Relaxed structures from a DFT study of CH adsorbed on Co/Si-terminated CoSi(100)

They can include metastable forms and reference structures, such as a clean host or a free molecule. Learned potentials proposed many of the starting structures, and made any amorphous part.

A slab (CCo48HSi48), relaxed in rev-vdW-DF2 with the first 48 atoms held:
98
Lattice="12.4992 0 0 -3.1248 9.3744 0 0 0 22.5" pbc="T T F"
Co 0 2.219 6
Co 6.25 2.219 6
Co 3.125 5.344 6
Co 9.374 5.344 6
Co 0 8.469 6
Co 6.25 8.469 6
Si 0.983 0 6.055
Si 7.232 0 6.055
Si 4.107 3.125 6.055
Si 10.357 3.125 6.055
Si 0.983 6.25 6.055
Si 7.232 6.25 6.055
Si 4.687 0.58 6.874
Si 10.937 0.58 6.874
Co 2.468 1.562 6.929
Co 8.718 1.562 6.929
Si 1.562 3.704 6.874
Si 7.812 3.704 6.874
Co -0.657 4.687 6.929
Co 5.593 4.687 6.929
Si -1.562 6.829 6.874
Si 4.687 6.829 6.874
Co 2.468 7.812 6.929
Co 8.718 7.812 6.929
Co 4.687 2.468 8.21
Co 10.937 2.468 8.21
Co 1.562 5.593 8.21
Co 7.812 5.593 8.21
Co -1.562 8.718 8.21
Co 4.687 8.718 8.21
Si 0.58 1.562 8.264
Si 6.829 1.562 8.264
Si 3.704 4.687 8.264
Si 9.954 4.687 8.264
Si 0.58 7.812 8.264
Si 6.829 7.812 8.264
Co 5.344 0 9.139
Co 11.594 0 9.139
Si 3.125 0.983 9.084
Si 9.374 0.983 9.084
Co 2.219 3.125 9.139
Co 8.469 3.125 9.139
Si 0 4.107 9.084
Si 6.25 4.107 9.084
Co -0.906 6.25 9.139
Co 5.344 6.25 9.139
Si 3.125 7.232 9.084
Si 9.374 7.232 9.084
Co 0.012 2.218 10.428
Co 6.269 2.213 10.444
Co 3.135 5.333 10.427
Co 9.377 5.339 10.424
Co 0.005 8.468 10.422
Co 6.267 8.466 10.413
Si 0.985 0.009 10.494
Si 4.117 3.129 10.521
Si 10.356 3.126 10.491
Si 0.979 6.246 10.49
Si 7.233 6.252 10.481
Si 4.118 9.357 10.459
Si 4.688 0.569 11.303
Si 10.945 0.577 11.299
Co 2.502 1.547 11.318
Co 8.743 1.539 11.294
Si 1.569 3.699 11.303
Si 7.798 3.702 11.335
Co -0.648 4.661 11.307
Co 5.6 4.685 11.33
Si -1.565 6.819 11.299
Si 4.671 6.829 11.286
Co 2.474 7.792 11.287
Co 8.73 7.791 11.302
Co 10.973 2.492 12.613
Co 1.6 5.621 12.608
Co 7.865 5.652 12.607
Co -1.526 8.739 12.606
Co 4.737 8.737 12.591
Si 6.897 1.426 12.727
Co 4.769 2.445 12.662
Si 0.614 1.559 12.845
Si 9.962 4.656 12.832
Si 0.593 7.788 12.833
Si 6.864 7.833 12.831
Si 3.734 4.705 12.879
Co 2.213 3.089 13.409
Co 8.459 3.061 13.442
Co -0.929 6.189 13.4
Co 5.277 6.332 13.426
Co 2.156 9.305 13.419
Co 8.473 9.334 13.398
Si 3.186 0.946 13.487
Si 9.477 0.941 13.484
Si 0.097 4.073 13.465
Si 3.171 7.228 13.475
Si 9.467 7.202 13.469
Si 6.289 4.386 13.578
C 6.46 2.652 14.096
H 6.296 2.284 15.114

A slab (CCo48HSi48), relaxed in rev-vdW-DF2 with the first 48 atoms held:
98
Lattice="12.4992 0 0 -3.1248 9.3744 0 0 0 22.5" pbc="T T F"
Co 0 2.219 6
Co 6.25 2.219 6
Co 3.125 5.344 6
Co 9.374 5.344 6
Co 0 8.469 6
Co 6.25 8.469 6
Si 0.983 0 6.055
Si 7.232 0 6.055
Si 4.107 3.125 6.055
Si 10.357 3.125 6.055
Si 0.983 6.25 6.055
Si 7.232 6.25 6.055
Si 4.687 0.58 6.874
Si 10.937 0.58 6.874
Co 2.468 1.562 6.929
Co 8.718 1.562 6.929
Si 1.562 3.704 6.874
Si 7.812 3.704 6.874
Co -0.657 4.687 6.929
Co 5.593 4.687 6.929
Si -1.562 6.829 6.874
Si 4.687 6.829 6.874
Co 2.468 7.812 6.929
Co 8.718 7.812 6.929
Co 4.687 2.468 8.21
Co 10.937 2.468 8.21
Co 1.562 5.593 8.21
Co 7.812 5.593 8.21
Co -1.562 8.718 8.21
Co 4.687 8.718 8.21
Si 0.58 1.562 8.264
Si 6.829 1.562 8.264
Si 3.704 4.687 8.264
Si 9.954 4.687 8.264
Si 0.58 7.812 8.264
Si 6.829 7.812 8.264
Co 5.344 0 9.139
Co 11.594 0 9.139
Si 3.125 0.983 9.084
Si 9.374 0.983 9.084
Co 2.219 3.125 9.139
Co 8.469 3.125 9.139
Si 0 4.107 9.084
Si 6.25 4.107 9.084
Co -0.906 6.25 9.139
Co 5.344 6.25 9.139
Si 3.125 7.232 9.084
Si 9.374 7.232 9.084
Co 0.018 2.212 10.421
Co 6.264 2.218 10.428
Co 3.141 5.349 10.428
Co 9.382 5.335 10.422
Co 0.003 8.459 10.421
Co 6.259 8.464 10.437
Si 7.24 0.006 10.509
Si 4.106 3.134 10.487
Si 10.36 3.118 10.494
Si 0.982 6.247 10.492
Si 7.23 6.249 10.493
Si -2.142 9.37 10.495
Si 4.673 0.555 11.301
Si 10.955 0.569 11.287
Co 2.489 1.536 11.311
Co 8.758 1.558 11.307
Si 1.567 3.693 11.3
Si 7.819 3.7 11.308
Co -0.646 4.65 11.312
Co 5.598 4.683 11.303
Si -1.557 6.807 11.299
Si 4.691 6.848 11.318
Co 2.485 7.788 11.308
Co 8.736 7.774 11.307
Co 4.708 2.486 12.603
Co 10.996 2.476 12.616
Co 1.6 5.607 12.603
Co 7.843 5.599 12.612
Co -1.516 8.725 12.608
Co 4.725 8.795 12.658
Si 0.623 1.544 12.843
Si 6.781 1.596 12.761
Si 9.961 4.634 12.842
Si 3.734 4.681 12.846
Si 0.602 7.782 12.839
Si 6.871 7.788 12.852
Co 2.215 3.079 13.404
Co -0.922 6.176 13.4
Co 5.319 6.226 13.425
Co 2.176 9.308 13.413
Co 8.507 9.299 13.392
Si 3.202 0.95 13.49
Si 9.606 0.915 13.528
Co 8.385 3.082 13.468
Si 0.098 4.06 13.474
Si 6.285 4.104 13.486
Si 3.202 7.19 13.469
Si 9.471 7.164 13.459
C 7.923 1.133 14.216
H 7.538 0.973 15.23
